Relaxed crystal structures

MoO3 (P21/c), relaxed in HSE06:
{"group": "P2_1/c", "cell": {"a": 5.299, "b": 5.256, "c": 7.912, "beta": 90.53}, "sites": [["Mo", "4e", 0.2541, 0.2228, 0.2918], ["O", "4e", 0.2516, 0.2047, 0.0015], ["O", "4e", 0.015, 0.993, 0.2744], ["O", "4e", 0.4776, 0.5262, 0.2245]]}

MoO3 (Pnma), relaxed in HSE06:
{"group": "Pbnm", "cell": {"a": 3.908, "b": 16.382, "c": 3.653}, "sites": [["Mo", "4c", 0.0769, 0.0895, 0.25], ["O", "4c", 0.4988, 0.4437, 0.25], ["O", "4c", 0.5158, 0.0771, 0.25], ["O", "4c", 0.0328, 0.1897, 0.25]]}

MoO3 (I23), relaxed in HSE06:
{"group": "I23", "cell": {"a": 7.632}, "sites": [["Mo", "8c", 0.2776, 0.2776, 0.2776], ["O", "24f", 0.261, 0.2338, 0.0014]]}

WMoO6 (P-43m), relaxed in HSE06:
{"group": "P-43m", "cell": {"a": 7.634}, "sites": [["W", "4e", 0.2256, 0.2256, 0.2256], ["Mo", "4e", 0.7248, 0.7248, 0.7248], ["O", "12i", 0.2491, 0.2491, 0.997], ["O", "12i", 0.2529, 0.2529, 0.4982]]}
